Relaxed surfaces of NbMo3 (Fm-3m)

Miller indices refer to the conventional cell with roughly a = 6.3 Å. A slab's termination, or an adsorbate's site, needn't be the most stable one. Unless it was free, the lattice is the bulk crystal's, which may come from another functional.

A (110) slab (21 Mo and 7 Nb atoms), relaxed in r2SCAN+rVV10:
28
Lattice="4.4908 0 0 0 6.3509 0 0 0 28.2523" pbc="T T F"
Nb 0 0 7.388
Mo 2.245 1.607 7.461
Mo 0 3.175 7.524
Mo 2.245 4.744 7.461
Mo 2.245 0 9.604
Mo 0 1.579 9.623
Nb 2.245 3.175 9.648
Mo 0 4.772 9.623
Nb 0 0 11.872
Mo 2.245 1.587 11.876
Mo 0 3.175 11.886
Mo 2.245 4.764 11.876
Mo 2.245 0 14.126
Mo 0 1.586 14.126
Nb 2.245 3.175 14.126
Mo 0 4.764 14.126
Nb 0 0 16.38
Mo 2.245 1.587 16.376
Mo 0 3.175 16.366
Mo 2.245 4.764 16.376
Mo 2.245 0 18.648
Mo 0 1.579 18.63
Nb 2.245 3.175 18.604
Mo 0 4.772 18.63
Mo 0 3.175 20.729
Mo 2.245 1.607 20.791
Mo 2.245 4.744 20.791
Nb 0 0 20.865

A (111) slab (12 Mo and 4 Nb atoms), relaxed in r2SCAN+rVV10 with the first 6 atoms held:
16
Lattice="4.4908 0 0 -2.2454 3.8891 0 0 0 28.5301" pbc="T T F"
Mo 2.245 1.296 11.973
Mo 0 0 12.89
Mo 0 2.593 13.807
Nb 2.245 1.296 14.723
Mo 0 0 15.64
Mo 0 2.593 16.557
Nb 0 0 7.562
Mo 0 2.593 8.411
Mo 2.245 1.296 9.166
Mo 0 0 10.115
Nb 0 2.593 11.047
Mo 2.245 1.296 17.5
Nb 0 0 18.394
Mo 0 2.593 19.453
Mo 2.245 1.296 20.133
Mo 0 0 20.888

A (211) slab (24 Mo and 8 Nb atoms), relaxed in r2SCAN+rVV10:
32
Lattice="4.4908 0 0 0 11.0001 0 0 0 23.8546" pbc="T T F"
Nb 2.245 0.092 7.498
Mo 2.245 2.771 7.579
Mo 2.245 5.542 7.625
Mo 2.245 8.321 7.567
Nb 0 7.36 8.65
Mo 0 1.84 8.703
Mo 0 4.591 8.671
Mo 0 10.123 8.677
Mo 2.245 0.872 9.983
Nb 2.245 3.625 9.994
Mo 2.245 6.39 9.967
Mo 2.245 9.144 9.954
Mo 0 8.243 11.242
Mo 0 2.74 11.266
Mo 0 5.499 11.251
Nb 0 10.987 11.268
Mo 2.245 1.835 12.603
Mo 2.245 4.593 12.588
Nb 2.245 7.346 12.587
Mo 2.245 10.09 12.613
Mo 0 0.943 13.887
Nb 0 3.708 13.86
Mo 0 6.461 13.872
Mo 0 9.19 13.9
Mo 2.245 2.743 15.183
Mo 2.245 5.494 15.152
Mo 2.245 8.211 15.178
Nb 2.245 10.974 15.205
Mo 0 1.791 16.23
Mo 0 4.563 16.276
Mo 0 10.013 16.288
Nb 0 7.241 16.357

A (331) slab (48 Mo and 16 Nb atoms), relaxed in r2SCAN+rVV10:
64
Lattice="4.4908 0 0 0 19.5748 0 0 0 26.436" pbc="T T F"
Nb 0 19.522 7.567
Mo 2.245 18.006 7.914
Mo 0 8.17 7.991
Mo 2.245 6.705 8.305
Mo 0 16.499 8.286
Mo 0 5.16 8.581
Mo 2.245 14.965 8.567
Nb 2.245 3.592 8.795
Nb 0 13.371 8.85
Mo 0 2.037 9.245
Mo 2.245 11.831 9.256
Mo 2.245 0.522 9.544
Mo 0 10.287 9.616
Mo 2.245 8.771 9.88
Mo 0 18.554 9.951
Nb 0 7.219 10.335
Nb 2.245 17.004 10.335
Mo 2.245 5.668 10.656
Mo 0 15.435 10.671
Mo 0 4.11 10.995
Mo 2.245 13.899 11.004
Mo 2.245 2.601 11.35
Mo 0 12.369 11.36
Nb 2.245 10.832 11.728
Nb 0 1.039 11.761
Mo 0 9.287 12.131
Mo 2.245 19.077 12.124
Mo 2.245 7.742 12.508
Mo 0 17.526 12.515
Mo 0 6.187 12.871
Mo 2.245 15.975 12.877
Nb 2.245 4.636 13.221
Nb 0 14.423 13.215
Mo 0 3.084 13.559
Mo 2.245 12.873 13.565
Mo 2.245 1.534 13.921
Mo 0 11.318 13.928
Mo 2.245 9.773 14.305
Mo 0 19.557 14.312
Nb 0 8.228 14.708
Nb 2.245 18.021 14.675
Mo 2.245 6.691 15.076
Mo 0 16.459 15.086
Mo 0 5.16 15.432
Mo 2.245 14.95 15.441
Mo 2.245 3.624 15.765
Mo 0 13.392 15.78
Nb 0 2.056 16.101
Nb 2.245 11.841 16.101
Mo 2.245 0.505 16.485
Mo 0 10.289 16.556
Mo 2.245 8.772 16.82
Mo 0 18.537 16.892
Mo 0 7.228 17.18
Mo 2.245 17.023 17.191
Nb 2.245 5.689 17.586
Nb 0 15.468 17.641
Mo 0 4.095 17.869
Mo 2.245 13.9 17.855
Mo 2.245 2.56 18.15
Mo 0 12.354 18.131
Mo 2.245 10.89 18.445
Mo 0 1.054 18.522
Nb 2.245 19.113 18.869

A (311) slab (42 Mo and 14 Nb atoms), relaxed in r2SCAN+rVV10:
56
Lattice="4.4908 0 0 0 14.8942 0 0 0 28.1841" pbc="T T F"
Mo 0 1.298 7.636
Mo 2.245 6.009 8.05
Mo 0 13.647 8.063
Nb 2.245 3.511 8.357
Nb 0 10.912 8.44
Mo 2.245 0.7 8.827
Mo 0 8.239 8.947
Mo 0 5.426 9.311
Mo 2.245 12.902 9.317
Mo 0 2.712 9.735
Mo 2.245 10.206 9.767
Nb 2.245 7.45 10.209
Nb 0 14.869 10.314
Mo 0 12.153 10.741
Mo 2.245 4.716 10.758
Mo 2.245 2.042 11.214
Mo 0 9.472 11.2
Mo 0 6.776 11.681
Mo 2.245 14.212 11.715
Nb 0 4.073 12.183
Nb 2.245 11.507 12.182
Mo 0 1.37 12.663
Mo 2.245 8.804 12.658
Mo 2.245 6.101 13.131
Mo 0 13.533 13.164
Mo 2.245 3.393 13.619
Mo 0 10.824 13.629
Nb 2.245 0.677 14.092
Nb 0 8.124 14.092
Mo 0 5.424 14.555
Mo 2.245 12.855 14.565
Mo 0 2.715 15.021
Mo 2.245 10.147 15.053
Mo 2.245 7.444 15.526
Mo 0 14.878 15.521
Nb 2.245 4.741 16.002
Nb 0 12.175 16.001
Mo 2.245 2.036 16.469
Mo 0 9.473 16.503
Mo 0 6.776 16.984
Mo 2.245 14.206 16.97
Mo 0 4.095 17.443
Mo 2.245 11.532 17.426
Nb 0 1.379 17.871
Nb 2.245 8.798 17.975
Mo 2.245 6.042 18.418
Mo 0 13.536 18.449
Mo 2.245 3.346 18.867
Mo 0 10.822 18.873
Mo 0 8.009 19.237
Mo 2.245 0.654 19.357
Nb 0 5.337 19.744
Nb 2.245 12.737 19.827
Mo 0 2.601 20.122
Mo 2.245 10.239 20.135
Mo 0 0.056 20.548

A (210) slab (48 Mo and 16 Nb atoms), relaxed in r2SCAN+rVV10:
64
Lattice="6.3509 0 0 0 14.2011 0 0 0 26.1409" pbc="T T F"
Mo 3.175 3.994 7.619
Nb 0 4.22 7.57
Mo 1.587 2.155 8.196
Mo 4.764 2.155 8.196
Mo 1.584 9.123 8.254
Mo 4.767 9.123 8.254
Nb 3.175 7.149 8.722
Nb 0 14.147 8.812
Mo 0 7.194 8.854
Mo 3.175 0.031 8.955
Mo 1.586 4.963 9.509
Mo 4.765 4.963 9.509
Mo 1.612 12.133 9.509
Mo 4.739 12.133 9.509
Mo 3.175 9.945 10.178
Nb 0 9.988 10.17
Mo 0 2.811 10.274
Nb 3.175 2.816 10.316
Mo 1.59 7.809 10.93
Mo 4.76 7.809 10.93
Mo 1.577 0.69 10.968
Mo 4.774 0.69 10.968
Mo 3.175 5.685 11.64
Mo 0 12.787 11.635
Nb 0 5.67 11.655
Nb 3.175 12.771 11.66
Mo 1.583 10.657 12.342
Mo 4.768 10.657 12.342
Mo 1.583 3.542 12.388
Mo 4.768 3.542 12.388
Mo 0 8.536 13.022
Nb 3.175 8.536 13.031
Nb 0 1.405 13.11
Mo 3.175 1.405 13.118
Mo 1.592 6.399 13.752
Mo 4.759 6.399 13.752
Mo 1.593 13.485 13.798
Mo 4.758 13.485 13.798
Mo 0 4.256 14.501
Nb 3.175 4.27 14.486
Nb 0 11.371 14.481
Mo 3.175 11.355 14.505
Mo 1.585 2.132 15.211
Mo 4.766 2.132 15.211
Mo 1.598 9.25 15.173
Mo 4.752 9.25 15.173
Nb 0 7.125 15.825
Mo 3.175 7.129 15.867
Mo 0 14.197 15.963
Nb 3.175 14.154 15.971
Mo 1.589 4.978 16.632
Mo 4.762 4.978 16.632
Mo 1.563 12.009 16.632
Mo 4.788 12.009 16.632
Mo 0 9.909 17.186
Mo 3.175 2.747 17.287
Nb 3.175 9.995 17.329
Nb 0 2.792 17.419
Mo 1.592 0.817 17.887
Mo 4.759 0.817 17.887
Mo 1.589 7.786 17.945
Mo 4.762 7.786 17.945
Mo 0 5.946 18.522
Nb 3.175 5.721 18.57

A (310) slab (33 Mo and 11 Nb atoms), relaxed in r2SCAN+rVV10:
44
Lattice="6.3509 0 0 0 10.0417 0 0 0 24.8217" pbc="T T F"
Nb 3.175 0.979 7.536
Mo 0 0.804 7.6
Mo 1.603 5.952 7.588
Mo 4.747 5.952 7.588
Nb 0 4.055 8.316
Mo 3.175 4.104 8.438
Mo 1.572 9.096 8.394
Mo 4.778 9.096 8.394
Mo 1.589 2.009 9.374
Mo 4.762 2.009 9.374
Mo 0 7.013 9.388
Nb 3.175 7.048 9.376
Mo 3.175 0.002 10.421
Mo 1.586 5.014 10.415
Mo 4.765 5.014 10.415
Nb 0 10.031 10.446
Mo 0 3.012 11.386
Nb 3.175 3.005 11.405
Mo 1.589 8.025 11.41
Mo 4.761 8.025 11.41
Mo 1.589 1.004 12.411
Mo 4.762 1.004 12.411
Nb 0 6.025 12.411
Mo 3.175 6.025 12.411
Mo 1.589 4.025 13.412
Mo 4.761 4.025 13.412
Mo 0 9.038 13.436
Nb 3.175 9.045 13.416
Nb 0 2.019 14.376
Mo 3.175 2.006 14.4
Mo 1.586 7.036 14.407
Mo 4.765 7.036 14.407
Mo 1.589 -0.001 15.448
Mo 4.762 -0.001 15.448
Mo 0 5.037 15.434
Nb 3.175 5.002 15.446
Mo 1.572 2.954 16.428
Mo 4.778 2.954 16.428
Mo 3.175 7.946 16.384
Nb 0 7.995 16.506
Mo 0 1.204 17.222
Mo 1.603 6.098 17.234
Mo 4.747 6.098 17.234
Nb 3.175 1.029 17.286
